Relaxed structures from a DFT study of the reaction Hf* + ZrCl4(g) → [1 Zr in Hf's place]* + HfCl4(g) at a top Hf atom (originally bonded to 6 O) on bare monoclinic HfO2(-111)

They can include metastable forms and reference structures, such as a clean host or a free molecule. Learned potentials proposed many of the starting structures, and made any amorphous part.

A slab (Hf35O72Zr), relaxed in r2SCAN+rVV10 with the first 36 atoms held:
108
Lattice="11.8704 0 0 -4.9449 11.0328 0 0 0 27.5" pbc="T T F"
O 7.925 3.174 6
O 2.319 6.852 6
O -3.286 10.529 6
O 10.59 0.415 6.448
O 4.985 4.093 6.448
O -0.62 7.771 6.448
O 4.385 0.5 6.553
O -1.22 4.177 6.553
O 5.045 7.855 6.553
O 8.164 0.628 6.949
Hf 9.442 2.306 6.904
O 2.559 4.306 6.949
Hf 3.837 5.984 6.904
O -3.046 7.983 6.949
Hf -1.768 9.662 6.904
O 1.771 1.988 7.136
O 8.036 5.665 7.136
O 2.431 9.343 7.136
Hf 3.791 2.556 7.16
Hf -1.815 6.234 7.16
Hf 4.451 9.911 7.16
Hf 6.25 0.095 7.445
Hf 0.579 0.316 7.425
Hf 0.645 3.773 7.445
Hf 6.844 3.994 7.425
Hf 6.91 7.45 7.445
Hf 1.239 7.671 7.425
O 5.826 2.099 7.943
O 0.221 5.776 7.943
O 6.486 9.454 7.943
O -0.571 2.208 8.154
O 5.695 5.886 8.154
O 0.089 9.564 8.154
O 8.513 3.061 8.492
O 2.908 6.738 8.492
O -2.697 10.416 8.492
O 3.737 2.892 9.13
O -1.869 6.568 9.131
O 4.396 10.246 9.13
O 6.636 0.181 9.496
O 1.03 3.859 9.498
O 7.296 7.537 9.497
O 0.225 0.263 9.733
O 6.49 3.94 9.734
O 0.884 7.617 9.733
Hf 5.486 2.023 10.032
Hf -0.119 5.701 10.033
Hf 6.145 9.379 10.033
O 4.215 0.43 10.199
O -1.39 4.106 10.206
O 4.875 7.785 10.199
Hf -0.288 2.239 10.276
Hf 5.979 5.916 10.275
Hf 0.373 9.594 10.274
Hf 8.538 3.537 10.503
Hf 2.933 7.216 10.5
Hf -2.671 10.892 10.497
O 9.643 1.67 10.577
O 4.037 5.348 10.576
O -1.568 9.025 10.577
Hf 8.371 0.076 10.741
Hf 2.767 3.756 10.742
Hf -2.84 7.431 10.742
O 1.766 1.837 11.039
O 8.028 5.515 11.041
O 2.421 9.193 11.038
O 7.22 1.917 11.277
O 1.615 5.596 11.279
O -3.99 9.275 11.277
O 4.516 2.887 11.644
O -1.09 6.561 11.646
O 5.175 10.241 11.644
O -0.257 2.702 12.29
O 6.002 6.388 12.284
O 0.395 10.071 12.282
O 8.811 3.568 12.626
O 3.22 7.248 12.619
O -2.393 10.927 12.621
O 2.424 3.679 12.831
O -3.182 7.359 12.828
O 3.083 11.031 12.825
Hf 1.415 1.774 13.337
Hf 7.605 2.002 13.332
Hf 2.005 5.685 13.33
Hf 2.068 9.14 13.347
Hf -3.606 9.359 13.329
Hf 7.673 5.46 13.351
O 0.215 0.112 13.645
Hf 4.462 3.222 13.616
Hf -1.144 6.906 13.616
O 0.877 7.473 13.628
Hf 5.117 10.574 13.616
O 6.479 3.788 13.651
O 5.691 1.47 13.825
O 6.352 8.825 13.827
Zr -1.182 3.47 13.899
O 0.098 5.164 13.854
Hf 5.075 7.148 13.872
Hf -0.53 10.827 13.871
O 9.456 1.577 14.237
O 3.865 5.278 14.225
O -1.741 8.957 14.223
O 3.268 1.682 14.325
O -2.343 5.379 14.331
O 3.926 9.038 14.328
O 0.343 2.6 14.781
O 6.591 6.28 14.776
O 0.988 9.96 14.774
